Relaxed structures from a DFT study of interstitial W inside the layer in free-standing monolayer 2H-WSe2

They can include metastable forms and reference structures, such as a clean host or a free molecule. Learned potentials proposed many of the starting structures, and made any amorphous part.

A slab (Se72W37, charge +2), relaxed in rev-vdW-DF2:
109
Lattice="19.8263 0 0 -9.9132 17.1701 0 0 0 19" pbc="T T F"
Se 0 2.15 7.668
Se -6.399 13.232 7.669
Se 6.397 13.232 7.666
Se 3.314 1.94 7.823
Se 6.619 1.912 7.821
Se 9.913 1.912 7.813
Se 13.207 1.913 7.82
Se 16.512 1.94 7.822
Se -1.675 4.837 7.814
Se 1.675 4.837 7.814
Se 4.969 4.778 7.812
Se 8.266 4.765 7.813
Se 11.56 4.765 7.813
Se 14.857 4.778 7.812
Se -3.298 7.634 7.807
Se -0.001 7.646 7.811
Se 3.297 7.634 7.806
Se 6.607 7.614 7.811
Se 9.913 7.618 7.82
Se 13.219 7.614 7.812
Se -4.909 10.437 7.814
Se 4.908 10.437 7.812
Se -1.638 10.483 7.811
Se 1.637 10.483 7.81
Se 8.237 10.466 7.822
Se 11.589 10.466 7.823
Se -3.234 13.339 7.814
Se -0.001 13.346 7.807
Se 3.233 13.339 7.812
Se 9.915 13.308 7.838
Se -8.223 16.238 7.839
Se -4.924 16.207 7.823
Se -1.638 16.221 7.812
Se 1.637 16.221 7.812
Se 4.923 16.207 7.821
Se 8.222 16.239 7.838
W 3.367 0.035 9.501
W 9.913 0.009 9.501
W 16.458 0.035 9.5
W 0 0.545 9.501
W -1.649 2.939 9.501
W 1.648 2.94 9.501
W 4.966 2.88 9.501
W 8.268 2.865 9.501
W 11.558 2.865 9.5
W 14.86 2.88 9.5
W 3.326 5.75 9.501
W 6.617 5.717 9.5
W 9.913 5.714 9.5
W 13.209 5.717 9.501
W 16.5 5.75 9.501
W 0 5.756 9.501
W -1.651 8.585 9.501
W 1.65 8.585 9.5
W 4.943 8.552 9.5
W 8.249 8.566 9.5
W 11.577 8.566 9.501
W 14.882 8.552 9.501
W -6.539 11.409 9.501
W -3.276 11.429 9.501
W 0 11.443 9.501
W 3.275 11.429 9.5
W 6.538 11.409 9.499
W 9.913 11.373 9.5
W -7.789 14.033 9.501
W 7.787 14.033 9.499
W -4.891 14.265 9.501
W -1.618 14.312 9.501
W 1.617 14.312 9.5
W 4.89 14.265 9.499
W 9.912 15.261 9.5
W -3.284 17.167 9.501
W 3.282 17.167 9.5
Se 3.314 1.94 11.179
Se 6.619 1.913 11.181
Se 9.913 1.912 11.188
Se 13.207 1.912 11.181
Se 16.511 1.939 11.179
Se -1.675 4.837 11.188
Se 1.675 4.837 11.188
Se 4.969 4.778 11.189
Se 8.265 4.765 11.188
Se 11.56 4.765 11.188
Se 14.857 4.777 11.189
Se -3.298 7.634 11.195
Se 0 7.647 11.191
Se 3.297 7.634 11.194
Se 6.606 7.614 11.189
Se 9.913 7.618 11.181
Se 13.219 7.614 11.189
Se -4.909 10.437 11.189
Se 4.908 10.438 11.187
Se -1.638 10.483 11.191
Se 1.638 10.484 11.19
Se 8.237 10.466 11.178
Se 11.588 10.466 11.179
Se -3.234 13.339 11.188
Se 0 13.346 11.194
Se 3.233 13.339 11.187
Se 9.912 13.309 11.163
Se -8.223 16.238 11.163
Se -4.924 16.207 11.179
Se -1.638 16.221 11.189
Se 1.637 16.221 11.189
Se 4.923 16.207 11.178
Se 8.221 16.237 11.162
Se 0 2.15 11.334
Se -6.398 13.232 11.334
Se 6.398 13.232 11.332

A slab (Se162W82, charge +2), relaxed in r2SCAN+rVV10:
244
Lattice="29.6926 0 0 -14.8463 25.7145 0 0 0 19" pbc="T T F"
Se 0 2.158 7.692
Se -11.328 21.778 7.692
Se 11.328 21.778 7.69
Se 3.316 1.946 7.843
Se 6.619 1.916 7.84
Se 9.912 1.912 7.833
Se 13.202 1.91 7.833
Se 16.49 1.91 7.833
Se 19.78 1.912 7.833
Se 23.073 1.917 7.84
Se 26.376 1.947 7.843
Se 4.97 4.79 7.831
Se 8.262 4.771 7.833
Se 11.554 4.766 7.833
Se 14.846 4.765 7.833
Se 18.138 4.766 7.833
Se 21.43 4.771 7.833
Se 24.723 4.79 7.831
Se -1.678 4.852 7.837
Se 1.678 4.852 7.837
Se 6.61 7.631 7.834
Se 9.905 7.62 7.833
Se 13.199 7.617 7.833
Se 16.493 7.617 7.833
Se 19.787 7.62 7.833
Se 23.082 7.631 7.834
Se -3.314 7.661 7.83
Se 0 7.664 7.832
Se 3.313 7.661 7.83
Se -4.954 10.487 7.832
Se -1.652 10.496 7.832
Se 1.652 10.496 7.832
Se 4.954 10.487 7.832
Se 8.252 10.473 7.833
Se 11.55 10.468 7.833
Se 14.846 10.467 7.833
Se 18.143 10.468 7.833
Se 21.44 10.473 7.833
Se -6.591 13.322 7.832
Se -3.296 13.335 7.832
Se 0 13.339 7.832
Se 3.296 13.335 7.832
Se 6.591 13.323 7.832
Se 9.893 13.316 7.834
Se 13.196 13.316 7.833
Se 16.496 13.316 7.833
Se 19.799 13.316 7.834
Se -8.219 16.157 7.83
Se -4.932 16.178 7.832
Se -1.644 16.187 7.832
Se 1.644 16.187 7.832
Se 4.932 16.178 7.832
Se 8.219 16.157 7.83
Se 11.533 16.158 7.831
Se 14.846 16.166 7.84
Se 18.16 16.157 7.831
Se -9.834 18.977 7.838
Se -6.56 19.025 7.832
Se -3.281 19.039 7.832
Se 0 19.044 7.832
Se 3.28 19.039 7.832
Se 6.56 19.025 7.831
Se 9.834 18.977 7.835
Se 13.169 19.011 7.842
Se 16.524 19.011 7.843
Se -8.156 21.884 7.837
Se -4.905 21.896 7.83
Se -1.637 21.903 7.832
Se 1.637 21.904 7.832
Se 4.905 21.896 7.83
Se 8.155 21.884 7.836
Se -9.853 24.755 7.843
Se -6.564 24.766 7.831
Se -3.283 24.766 7.834
Se 0 24.767 7.833
Se 3.282 24.766 7.834
Se 6.563 24.766 7.831
Se 9.852 24.756 7.841
Se 14.848 21.857 7.856
Se -13.156 24.785 7.856
Se 13.156 24.787 7.855
W 3.369 0.04 9.501
W 6.634 -0.001 9.501
W 9.918 0.008 9.501
W 13.204 0.007 9.501
W 16.488 0.007 9.501
W 19.774 0.008 9.5
W 23.058 -0.001 9.5
W 26.323 0.041 9.5
W -0.001 0.546 9.501
W -1.647 2.947 9.501
W 1.647 2.946 9.501
W 4.966 2.888 9.501
W 8.267 2.868 9.501
W 11.556 2.863 9.501
W 14.846 2.863 9.501
W 18.136 2.863 9.501
W 21.425 2.868 9.5
W 24.726 2.888 9.5
W 6.615 5.728 9.501
W 9.907 5.719 9.501
W 13.2 5.716 9.501
W 16.492 5.716 9.501
W 19.785 5.719 9.501
W 23.077 5.728 9.501
W -3.333 5.768 9.501
W -0.001 5.772 9.501
W 3.333 5.768 9.5
W -4.962 8.591 9.501
W -1.656 8.6 9.501
W 1.656 8.599 9.501
W 4.962 8.591 9.501
W 8.258 8.574 9.501
W 11.552 8.568 9.501
W 14.846 8.567 9.501
W 18.14 8.568 9.501
W 21.434 8.574 9.501
W -3.303 11.436 9.501
W 0 11.441 9.501
W 3.303 11.436 9.501
W 6.602 11.426 9.501
W 9.9 11.418 9.501
W 13.197 11.417 9.501
W 16.495 11.417 9.501
W 19.792 11.418 9.501
W 23.09 11.426 9.501
W -8.238 14.264 9.501
W -4.944 14.278 9.501
W -1.648 14.286 9.501
W 1.648 14.286 9.501
W 4.944 14.278 9.501
W 8.238 14.264 9.501
W 11.544 14.264 9.5
W 14.846 14.263 9.5
W 18.148 14.263 9.501
W -9.867 17.086 9.501
W -6.577 17.123 9.501
W -3.289 17.136 9.501
W 0 17.141 9.501
W 3.288 17.136 9.501
W 6.577 17.123 9.5
W 9.867 17.087 9.5
W 13.178 17.111 9.5
W 16.514 17.111 9.5
W 14.846 19.918 9.5
W -11.469 19.957 9.501
W -8.198 19.971 9.501
W -4.921 19.991 9.501
W -1.641 19.999 9.501
W 1.641 19.999 9.501
W 4.921 19.991 9.501
W 8.198 19.971 9.5
W 11.468 19.958 9.499
W -12.724 22.583 9.501
W 12.724 22.584 9.499
W -9.822 22.81 9.501
W 9.822 22.81 9.499
W -6.535 22.858 9.501
W -3.276 22.859 9.501
W 0 22.862 9.501
W 3.276 22.859 9.501
W 6.534 22.859 9.5
W 14.846 23.81 9.5
Se 14.845 21.857 11.145
Se -13.156 24.785 11.146
Se 13.155 24.784 11.145
Se 3.316 1.946 11.159
Se 6.619 1.917 11.161
Se 9.912 1.912 11.168
Se 13.202 1.91 11.168
Se 16.49 1.91 11.168
Se 19.78 1.912 11.168
Se 23.073 1.916 11.161
Se 26.376 1.947 11.158
Se 4.97 4.79 11.17
Se 8.262 4.771 11.168
Se 11.554 4.766 11.168
Se 14.846 4.765 11.168
Se 18.138 4.766 11.168
Se 21.43 4.771 11.168
Se 24.723 4.79 11.17
Se -1.678 4.852 11.165
Se 1.678 4.852 11.164
Se 6.61 7.631 11.167
Se 9.905 7.62 11.168
Se 13.199 7.617 11.168
Se 16.493 7.617 11.168
Se 19.787 7.62 11.168
Se 23.082 7.631 11.167
Se -3.314 7.661 11.171
Se 0 7.664 11.169
Se 3.313 7.661 11.171
Se -4.954 10.487 11.17
Se -1.652 10.496 11.169
Se 1.652 10.496 11.169
Se 4.954 10.487 11.17
Se 8.252 10.473 11.169
Se 11.55 10.468 11.168
Se 14.846 10.467 11.168
Se 18.143 10.468 11.168
Se 21.44 10.473 11.169
Se -6.591 13.322 11.17
Se -3.296 13.335 11.169
Se 0 13.339 11.169
Se 3.296 13.335 11.169
Se 6.591 13.323 11.17
Se 9.893 13.316 11.167
Se 13.196 13.316 11.168
Se 16.496 13.316 11.168
Se 19.799 13.316 11.167
Se -8.219 16.157 11.171
Se -4.932 16.178 11.169
Se -1.644 16.187 11.169
Se 1.644 16.187 11.169
Se 4.932 16.178 11.169
Se 8.219 16.157 11.171
Se 11.533 16.158 11.169
Se 14.846 16.166 11.161
Se 18.159 16.157 11.17
Se -9.834 18.977 11.165
Se -6.56 19.025 11.17
Se -3.281 19.039 11.169
Se 0 19.044 11.169
Se 3.28 19.039 11.169
Se 6.56 19.025 11.169
Se 9.834 18.978 11.163
Se 13.168 19.011 11.158
Se 16.523 19.011 11.159
Se -8.155 21.884 11.165
Se -4.905 21.896 11.171
Se -1.637 21.903 11.17
Se 1.637 21.904 11.17
Se 4.905 21.896 11.171
Se 8.156 21.884 11.163
Se -9.853 24.755 11.159
Se -6.563 24.766 11.17
Se -3.283 24.766 11.167
Se 0 24.767 11.169
Se 3.282 24.766 11.167
Se 6.563 24.766 11.17
Se 9.852 24.756 11.158
Se 0 2.158 11.31
Se -11.328 21.778 11.31
Se 11.328 21.778 11.308

A slab (Se72W37, charge +1, net moment 1 μB), relaxed in rev-vdW-DF2:
109
Lattice="19.8263 0 0 -9.9132 17.1701 0 0 0 19" pbc="T T F"
Se -1.663 5.006 7.722
Se 1.663 5.006 7.722
Se -4.752 16.107 7.706
Se 4.752 16.107 7.706
Se 6.6 1.899 7.823
Se 9.913 1.912 7.813
Se 13.226 1.899 7.823
Se 0 2.161 7.776
Se 4.948 4.763 7.823
Se 8.259 4.766 7.822
Se 11.567 4.766 7.822
Se 14.878 4.763 7.823
Se 6.619 7.627 7.814
Se 9.913 7.626 7.815
Se 13.208 7.627 7.814
Se -3.335 7.696 7.815
Se 0 7.747 7.804
Se 3.335 7.696 7.814
Se -4.959 10.494 7.808
Se -1.648 10.511 7.805
Se 1.648 10.511 7.804
Se 4.959 10.494 7.808
Se 8.262 10.487 7.819
Se 11.564 10.487 7.82
Se -6.543 13.321 7.815
Se -3.247 13.303 7.803
Se 0 13.343 7.803
Se 3.247 13.303 7.803
Se 6.543 13.321 7.815
Se 9.913 13.359 7.821
Se -8.113 16.123 7.805
Se 8.112 16.123 7.805
Se -1.607 16.199 7.812
Se 1.606 16.199 7.812
Se 3.217 1.841 7.905
Se 16.608 1.841 7.906
W 9.913 0.002 9.5
W 1.335 0.748 9.5
W 18.49 0.749 9.5
W 4.949 2.851 9.5
W 8.26 2.853 9.5
W 11.566 2.853 9.5
W 14.877 2.852 9.5
W -1.621 3.298 9.5
W 1.621 3.297 9.5
W 6.603 5.723 9.499
W 9.913 5.722 9.5
W 13.224 5.723 9.5
W -3.314 5.798 9.5
W 3.314 5.797 9.5
W 0 5.872 9.5
W -1.663 8.636 9.5
W 1.663 8.636 9.5
W 4.982 8.608 9.5
W 8.263 8.578 9.5
W 11.563 8.578 9.5
W 14.844 8.608 9.5
W -6.594 11.432 9.5
W -3.292 11.425 9.5
W 3.292 11.425 9.5
W 6.594 11.432 9.5
W 9.913 11.447 9.5
W 0 11.452 9.5
W -8.207 14.224 9.5
W 8.207 14.224 9.5
W -4.849 14.271 9.5
W -1.628 14.285 9.5
W 1.628 14.285 9.5
W 4.849 14.27 9.5
W -6.258 16.871 9.5
W 6.258 16.871 9.5
W -3.25 17.135 9.5
W 3.25 17.135 9.5
Se 3.217 1.841 11.094
Se 16.608 1.841 11.094
Se 6.6 1.899 11.176
Se 9.913 1.912 11.187
Se 13.226 1.899 11.176
Se 0 2.161 11.224
Se 4.948 4.763 11.176
Se 8.259 4.766 11.177
Se 11.567 4.766 11.177
Se 14.878 4.763 11.176
Se 6.619 7.627 11.185
Se 9.913 7.626 11.184
Se 13.208 7.627 11.186
Se -3.335 7.696 11.185
Se 0 7.747 11.195
Se 3.335 7.696 11.185
Se -4.959 10.494 11.192
Se -1.647 10.511 11.195
Se 1.648 10.511 11.195
Se 4.959 10.494 11.192
Se 8.262 10.487 11.18
Se 11.564 10.487 11.18
Se -6.543 13.321 11.184
Se -3.247 13.303 11.197
Se 0 13.342 11.196
Se 3.247 13.302 11.197
Se 6.543 13.321 11.184
Se 9.913 13.359 11.178
Se -8.112 16.123 11.195
Se 8.112 16.123 11.195
Se -1.607 16.199 11.187
Se 1.606 16.199 11.187
Se -1.663 5.006 11.278
Se 1.663 5.006 11.278
Se -4.752 16.107 11.293
Se 4.752 16.107 11.294

A slab (Se162W82, charge +1, net moment 1 μB), relaxed in r2SCAN+rVV10:
244
Lattice="29.6926 0 0 -14.8463 25.7145 0 0 0 19" pbc="T T F"
Se -1.66 5.018 7.745
Se 1.661 5.018 7.745
Se -9.676 24.641 7.733
Se 9.675 24.641 7.733
Se 6.597 1.892 7.841
Se 9.909 1.906 7.833
Se 13.201 1.909 7.834
Se 16.492 1.909 7.834
Se 19.784 1.905 7.833
Se 23.096 1.892 7.841
Se 0.001 2.164 7.794
Se 4.943 4.763 7.843
Se 8.249 4.761 7.841
Se 11.55 4.764 7.834
Se 14.846 4.765 7.833
Se 18.143 4.764 7.833
Se 21.444 4.761 7.841
Se 24.75 4.762 7.844
Se 6.611 7.631 7.833
Se 9.904 7.619 7.833
Se 13.199 7.618 7.833
Se 16.494 7.618 7.833
Se 19.789 7.619 7.833
Se 23.081 7.63 7.833
Se -3.334 7.714 7.835
Se 3.334 7.714 7.835
Se 0 7.776 7.828
Se -4.968 10.519 7.829
Se 4.968 10.519 7.829
Se 8.259 10.48 7.834
Se 11.552 10.472 7.833
Se 14.846 10.471 7.833
Se 18.14 10.472 7.833
Se 21.434 10.479 7.834
Se -1.661 10.551 7.828
Se 1.661 10.551 7.828
Se -6.606 13.342 7.831
Se 6.606 13.342 7.831
Se 9.903 13.327 7.833
Se 13.199 13.325 7.833
Se 16.494 13.325 7.833
Se 19.79 13.327 7.833
Se -3.305 13.362 7.83
Se 0 13.37 7.829
Se 3.305 13.362 7.83
Se -8.241 16.174 7.831
Se -4.94 16.186 7.829
Se -1.647 16.2 7.83
Se 1.647 16.2 7.83
Se 4.94 16.186 7.829
Se 8.24 16.174 7.831
Se 11.546 16.175 7.833
Se 14.846 16.179 7.835
Se 18.147 16.175 7.833
Se -9.871 19.008 7.832
Se -6.563 19.013 7.829
Se -3.282 19.037 7.83
Se 0 19.045 7.83
Se 3.282 19.037 7.83
Se 6.562 19.013 7.829
Se 9.87 19.008 7.831
Se 13.189 19.031 7.837
Se 16.503 19.031 7.837
Se -11.462 21.847 7.832
Se -8.161 21.829 7.827
Se 8.161 21.829 7.827
Se 11.461 21.847 7.832
Se -4.904 21.881 7.829
Se -1.636 21.896 7.83
Se 1.636 21.896 7.83
Se 4.904 21.881 7.829
Se 14.846 21.901 7.85
Se -13.04 24.664 7.832
Se -6.514 24.738 7.837
Se 6.514 24.738 7.837
Se 13.04 24.663 7.831
Se -3.265 24.754 7.829
Se 0 24.76 7.83
Se 3.265 24.754 7.829
Se 3.215 1.843 7.915
Se 26.479 1.842 7.916
W 13.21 0.001 9.5
W 16.482 0 9.5
W 1.341 0.762 9.5
W 28.353 0.76 9.5
W 4.946 2.848 9.5
W 8.252 2.847 9.5
W 21.441 2.847 9.5
W 24.747 2.847 9.5
W 11.551 2.861 9.5
W 14.846 2.862 9.5
W 18.141 2.861 9.5
W -1.622 3.301 9.5
W 1.623 3.302 9.5
W 6.595 5.724 9.5
W 9.903 5.716 9.5
W 13.198 5.715 9.5
W 16.494 5.715 9.5
W 19.79 5.716 9.5
W 23.098 5.724 9.5
W -3.311 5.809 9.5
W 3.311 5.809 9.5
W 0 5.891 9.5
W -4.983 8.626 9.5
W 4.983 8.626 9.5
W 8.258 8.575 9.5
W 11.551 8.57 9.5
W 14.846 8.569 9.5
W 18.141 8.57 9.5
W 21.434 8.574 9.5
W -1.669 8.667 9.5
W 1.669 8.668 9.5
W 6.614 11.446 9.5
W 9.906 11.426 9.5
W 13.199 11.422 9.5
W 16.493 11.422 9.5
W 19.787 11.426 9.5
W 23.079 11.446 9.5
W -3.315 11.471 9.5
W 0 11.481 9.5
W 3.315 11.471 9.5
W -4.954 14.293 9.5
W -1.652 14.306 9.5
W 1.652 14.306 9.5
W 4.954 14.293 9.5
W 8.252 14.279 9.5
W 11.55 14.275 9.5
W 14.846 14.276 9.5
W 18.143 14.275 9.5
W 21.44 14.279 9.5
W -6.585 17.122 9.5
W -3.293 17.14 9.5
W 0 17.147 9.5
W 3.293 17.14 9.5
W 6.585 17.122 9.5
W 9.888 17.115 9.5
W 13.192 17.128 9.5
W 16.5 17.128 9.5
W 19.805 17.115 9.5
W -8.205 19.944 9.5
W 8.205 19.944 9.5
W -11.513 19.958 9.5
W -4.922 19.98 9.5
W -1.641 19.994 9.5
W 1.641 19.994 9.5
W 4.922 19.98 9.5
W 11.513 19.958 9.5
W 14.846 19.984 9.5
W -13.117 22.757 9.5
W -9.772 22.801 9.5
W -6.539 22.82 9.5
W -3.272 22.848 9.5
W 3.272 22.848 9.5
W 6.539 22.82 9.5
W 9.772 22.801 9.5
W 13.117 22.756 9.5
W 0 22.855 9.5
W -11.189 25.419 9.5
W 11.189 25.418 9.5
W -8.172 25.673 9.5
W -4.896 25.712 9.5
W 4.895 25.712 9.5
W 8.172 25.673 9.5
Se 3.216 1.843 11.085
Se 26.478 1.842 11.085
Se 6.597 1.892 11.158
Se 9.909 1.906 11.166
Se 13.201 1.909 11.165
Se 16.492 1.909 11.165
Se 19.784 1.905 11.166
Se 23.096 1.892 11.159
Se 0.001 2.164 11.206
Se 4.943 4.764 11.156
Se 8.249 4.761 11.159
Se 11.55 4.764 11.166
Se 14.846 4.765 11.166
Se 18.143 4.764 11.166
Se 21.444 4.761 11.159
Se 24.75 4.762 11.156
Se 6.611 7.631 11.167
Se 9.904 7.619 11.166
Se 13.199 7.618 11.166
Se 16.494 7.618 11.166
Se 19.789 7.619 11.166
Se 23.081 7.63 11.167
Se -3.334 7.714 11.165
Se 3.334 7.714 11.164
Se 0 7.776 11.172
Se -4.968 10.519 11.17
Se 4.968 10.519 11.171
Se 8.259 10.48 11.166
Se 11.552 10.472 11.167
Se 14.846 10.471 11.167
Se 18.14 10.472 11.167
Se 21.434 10.479 11.166
Se -1.661 10.551 11.171
Se 1.661 10.551 11.171
Se -6.606 13.342 11.169
Se 6.606 13.342 11.169
Se 9.903 13.327 11.167
Se 13.199 13.325 11.166
Se 16.494 13.325 11.166
Se 19.79 13.327 11.167
Se -3.305 13.362 11.17
Se 0 13.37 11.17
Se 3.305 13.362 11.17
Se -8.241 16.174 11.168
Se -4.94 16.186 11.17
Se -1.647 16.2 11.17
Se 1.647 16.2 11.17
Se 4.94 16.186 11.17
Se 8.24 16.174 11.168
Se 11.546 16.175 11.167
Se 14.846 16.179 11.164
Se 18.147 16.175 11.167
Se -9.871 19.008 11.168
Se -6.563 19.013 11.171
Se -3.282 19.037 11.17
Se 0 19.045 11.17
Se 3.282 19.037 11.17
Se 6.562 19.013 11.171
Se 9.87 19.008 11.168
Se 13.189 19.031 11.163
Se 16.503 19.031 11.163
Se -11.462 21.847 11.168
Se -8.161 21.829 11.173
Se 8.161 21.829 11.173
Se 11.461 21.846 11.168
Se -4.904 21.881 11.171
Se -1.636 21.896 11.169
Se 1.636 21.896 11.169
Se 4.904 21.881 11.171
Se 14.846 21.901 11.15
Se -13.04 24.664 11.169
Se -6.514 24.738 11.163
Se 6.514 24.738 11.163
Se 13.04 24.663 11.169
Se -3.265 24.754 11.171
Se 0 24.76 11.169
Se 3.265 24.754 11.171
Se -1.66 5.018 11.254
Se 1.661 5.019 11.255
Se -9.676 24.641 11.267
Se 9.675 24.641 11.267

A slab (Se72W37), relaxed in rev-vdW-DF2:
109
Lattice="19.8263 0 0 -9.9132 17.1701 0 0 0 19" pbc="T T F"
Se -1.666 5.022 7.722
Se 1.665 5.021 7.722
Se -4.775 16.107 7.71
Se 4.775 16.107 7.71
Se 6.593 1.897 7.825
Se 9.913 1.908 7.814
Se 13.233 1.897 7.825
Se 0 2.211 7.783
Se 4.945 4.765 7.824
Se 8.257 4.761 7.823
Se 11.569 4.761 7.824
Se 14.881 4.766 7.824
Se 6.615 7.624 7.816
Se 9.913 7.618 7.815
Se 13.211 7.624 7.816
Se -3.335 7.706 7.814
Se 3.335 7.706 7.813
Se 0 7.758 7.805
Se -4.96 10.499 7.806
Se -1.648 10.519 7.805
Se 1.649 10.519 7.805
Se 4.96 10.499 7.806
Se 8.257 10.471 7.82
Se 11.57 10.471 7.82
Se -6.567 13.324 7.819
Se -3.258 13.307 7.805
Se 0 13.349 7.805
Se 3.258 13.307 7.805
Se 6.567 13.325 7.819
Se 9.913 13.303 7.807
Se -8.177 16.126 7.824
Se 8.177 16.127 7.824
Se -1.615 16.2 7.815
Se 1.615 16.2 7.815
Se 3.216 1.841 7.902
Se 16.609 1.841 7.903
W 9.913 0 9.5
W 1.315 0.768 9.5
W 18.51 0.769 9.5
W 8.258 2.848 9.5
W 11.568 2.848 9.5
W 4.941 2.854 9.5
W 14.884 2.854 9.5
W -1.64 3.313 9.5
W 1.639 3.312 9.5
W 6.6 5.719 9.5
W 9.913 5.715 9.5
W 13.226 5.72 9.5
W -3.316 5.811 9.5
W 3.315 5.811 9.5
W 0 5.885 9.5
W -1.664 8.645 9.5
W 1.664 8.645 9.5
W 4.98 8.614 9.5
W 8.263 8.566 9.5
W 11.563 8.566 9.5
W 14.846 8.614 9.5
W -6.591 11.429 9.5
W -3.295 11.429 9.5
W 3.296 11.429 9.5
W 6.591 11.43 9.5
W 9.913 11.417 9.5
W 0 11.459 9.5
W 8.258 14.2 9.5
W 11.569 14.2 9.5
W -4.864 14.272 9.5
W -1.633 14.286 9.5
W 1.633 14.286 9.5
W 4.864 14.272 9.5
W -6.287 16.867 9.5
W 6.287 16.867 9.5
W -3.264 17.132 9.5
W 3.264 17.132 9.5
Se 3.216 1.84 11.097
Se 16.609 1.841 11.098
Se 6.593 1.897 11.174
Se 9.913 1.908 11.186
Se 13.233 1.897 11.175
Se 0 2.211 11.218
Se 4.945 4.765 11.176
Se 8.257 4.761 11.176
Se 11.569 4.761 11.176
Se 14.881 4.766 11.176
Se 6.615 7.624 11.184
Se 9.913 7.618 11.184
Se 13.211 7.624 11.184
Se -3.335 7.706 11.186
Se 3.335 7.706 11.186
Se 0 7.758 11.195
Se -4.96 10.499 11.194
Se -1.649 10.519 11.194
Se 1.649 10.519 11.194
Se 4.961 10.499 11.193
Se 8.257 10.471 11.18
Se 11.57 10.471 11.18
Se -6.566 13.324 11.181
Se -3.258 13.307 11.195
Se 0 13.349 11.195
Se 3.258 13.307 11.195
Se 6.567 13.324 11.181
Se 9.913 13.303 11.193
Se -8.177 16.126 11.176
Se 8.177 16.127 11.176
Se -1.615 16.2 11.185
Se 1.615 16.2 11.185
Se -1.666 5.022 11.278
Se 1.665 5.021 11.277
Se -4.775 16.107 11.29
Se 4.775 16.107 11.29
